Relaxed surfaces of TiV2B4 (Immm)

Miller indices refer to the conventional cell with roughly a = 3.1 Å, b = 13.3 Å, c = 3.0 Å. A slab's termination, or an adsorbate's site, needn't be the most stable one. Unless it was free, the lattice is the bulk crystal's, which may come from another functional.

A (121) slab (20 B, 5 Ti and 10 V atoms), relaxed in r2SCAN:
35
Lattice="4.3051 0 0 -0.0752 6.9657 0 0 0 23.8037" pbc="T T F"
B 0.092 1.152 7.435
V 2.22 1.708 7.638
B 3.313 5.092 7.584
Ti 1.094 5.987 7.801
B 3.259 6.799 7.901
V 0.056 3.257 8.139
B 2.216 3.909 8.164
B 2.308 0.384 9.373
V 0.145 1.04 9.617
B 1.188 4.468 9.56
Ti 3.338 5.307 9.865
V 2.299 2.599 10.101
B 1.184 6.142 10.098
B 0.149 3.243 10.325
B 0.158 6.706 11.446
V 2.378 0.379 11.643
B 3.417 3.802 11.638
Ti 1.264 4.64 11.902
V 0.226 1.936 12.161
B 3.417 5.479 12.166
B 2.371 2.575 12.357
B 2.38 6.038 13.479
B 1.344 3.139 13.706
V 0.23 6.682 13.703
Ti 3.496 3.974 13.938
V 2.459 1.275 14.187
B 1.341 4.813 14.244
B 0.295 1.931 14.431
B 0.313 5.372 15.639
V 2.472 6.024 15.664
B 3.575 2.482 15.902
Ti 1.434 3.294 16.002
V 0.384 0.607 16.166
B 3.521 4.189 16.22
B 2.512 1.163 16.369

A (010) slab (8 B, 2 Ti and 4 V atoms), relaxed in r2SCAN:
14
Lattice="2.9905 0 0 0 3.0969 0 0 0 26.3119" pbc="T T F"
V 0 0 7.432
B 1.495 1.548 8.003
B 0 1.548 8.942
Ti 1.495 0 9.854
B 0 1.548 10.731
B 1.495 1.548 11.673
V 0 0 12.323
V 1.495 1.548 13.989
B 0 0 14.639
B 1.495 0 15.58
Ti 0 1.548 16.458
B 1.495 0 17.37
B 0 0 18.309
V 1.495 1.548 18.88

A (101) slab (40 B, 10 Ti and 20 V atoms), relaxed in r2SCAN:
70
Lattice="4.3051 0 0 0 13.2505 0 0 0 25.4562" pbc="T T F"
Ti 3.152 6.625 7.423
B 1.087 5.785 7.455
B 1.087 7.466 7.455
B 4.287 4.807 8.363
B 4.287 8.443 8.363
B 2.154 1.965 8.454
V 4.288 2.556 8.493
V 2.134 4.165 8.532
V 2.134 9.085 8.532
V 4.288 10.695 8.493
B 2.154 11.285 8.454
B 1.096 0.892 9.309
B 1.096 12.359 9.309
Ti 3.253 0 9.397
B 3.262 5.75 9.533
B 3.262 7.5 9.533
Ti 1.104 6.625 9.586
B 0.079 1.812 10.532
B 0.079 11.439 10.532
V 2.213 2.506 10.571
V 0.076 4.145 10.598
B 2.227 4.813 10.63
B 2.227 8.438 10.63
V 0.076 9.106 10.598
V 2.213 10.745 10.571
Ti 1.189 0 11.568
B 3.332 0.878 11.58
B 3.332 12.373 11.58
B 1.187 5.746 11.709
Ti 3.331 6.625 11.721
B 1.187 7.504 11.709
B 2.305 1.823 12.692
V 0.14 2.493 12.701
V 0.14 10.757 12.701
B 2.305 11.428 12.692
V 2.313 4.132 12.755
B 0.149 4.803 12.764
B 0.149 8.448 12.764
V 2.313 9.119 12.755
Ti 3.427 0 13.735
B 1.267 0.879 13.747
B 1.267 12.371 13.747
B 3.426 5.748 13.876
Ti 1.265 6.625 13.888
B 3.426 7.503 13.876
B 0.227 1.812 14.826
B 0.227 11.438 14.826
V 2.377 2.481 14.859
V 0.241 4.119 14.886
B 2.375 4.814 14.924
B 2.375 8.437 14.924
V 0.241 9.131 14.886
V 2.377 10.77 14.859
Ti 1.35 0 15.87
B 3.496 0.875 15.923
B 3.496 12.375 15.923
B 1.357 5.734 16.147
Ti 3.506 6.625 16.059
B 1.357 7.517 16.147
V 0.319 2.46 16.924
V 0.319 10.79 16.924
V 2.471 4.069 16.963
B 0.3 4.66 17.002
B 0.3 8.591 17.002
V 2.471 9.181 16.963
B 2.472 1.818 17.093
B 2.472 11.432 17.093
Ti 3.606 0 18.033
B 1.367 0.84 18.001
B 1.367 12.41 18.001

A (150) slab (24 B, 6 Ti and 12 V atoms), relaxed in r2SCAN:
42
Lattice="2.9905 0 0 1.4952 10.19 0 0 0 25.5258" pbc="T T F"
B 1.495 7.148 7.447
B 2.99 2.971 7.454
V 2.99 0.76 7.742
Ti 1.495 4.66 7.701
B 2.99 6.461 7.866
V 2.99 8.692 7.912
B 1.495 2.348 7.99
B 2.99 5.311 9.333
B 1.495 9.418 9.393
V 2.99 3.1 9.639
V 1.495 0.847 9.833
Ti 1.495 7.056 9.76
B 1.495 4.702 10.057
B 2.99 8.802 10.096
B 2.99 1.584 11.38
B 2.99 7.659 11.433
V 2.99 5.434 11.609
Ti 1.495 9.409 11.769
V 1.495 3.205 11.868
B 1.495 0.97 12.091
B 1.495 7.039 12.138
B 2.99 3.948 13.388
B 2.99 10.016 13.435
V 2.99 7.782 13.658
Ti 2.99 1.578 13.757
V 1.495 5.553 13.917
B 1.495 3.328 14.093
B 1.495 9.403 14.146
B 1.495 2.185 15.43
B 2.99 6.285 15.469
V 2.99 10.14 15.693
Ti 2.99 3.931 15.766
V 1.495 7.887 15.887
B 2.99 1.569 16.133
B 1.495 5.676 16.193
B 2.99 8.639 17.536
V 1.495 2.295 17.613
B 1.495 4.526 17.659
V 2.99 0.037 17.784
Ti 2.99 6.327 17.825
B 2.99 3.838 18.079
B 1.495 8.016 18.071

A (141) slab (24 B, 6 Ti and 12 V atoms), relaxed in r2SCAN:
42
Lattice="4.3051 0 0 2.0021 7.8997 0 0 0 24.6802" pbc="T T F"
B 5.382 5.36 7.386
V 2.081 3.514 7.498
B 4.284 4.12 7.741
Ti 3.168 6.181 7.85
B 0.12 0.375 8.03
B 5.335 6.931 8.129
V 2.227 0.897 8.403
V 4.403 2.321 9.11
B 3.262 4.261 9.152
B 2.233 2.875 9.537
Ti 5.421 4.996 9.663
B 4.312 7.082 9.718
B 3.257 5.732 10.109
V 2.148 7.637 10.133
V 2.305 1.128 10.955
B 1.188 3.067 10.954
B 4.452 1.691 11.331
Ti 3.341 3.801 11.435
B 2.234 5.911 11.553
B 1.187 4.536 11.927
V 4.379 6.467 11.913
B 3.419 1.89 12.753
V 2.229 7.858 12.767
B 2.372 0.515 13.127
Ti 1.265 2.625 13.246
B 4.459 4.736 13.349
B 3.418 3.36 13.726
V 2.301 5.298 13.725
V 4.46 6.689 14.548
B 1.349 0.694 14.572
Ti 3.49 1.43 15.017
B 2.296 7.244 14.963
B 2.373 3.552 15.144
B 1.344 2.165 15.528
V 4.508 4.105 15.57
V 2.379 5.53 16.277
B 4.486 6.051 16.65
B 5.579 7.395 16.551
Ti 1.438 0.245 16.83
B 4.627 2.306 16.939
V 2.525 2.913 17.182
B 3.529 1.067 17.294
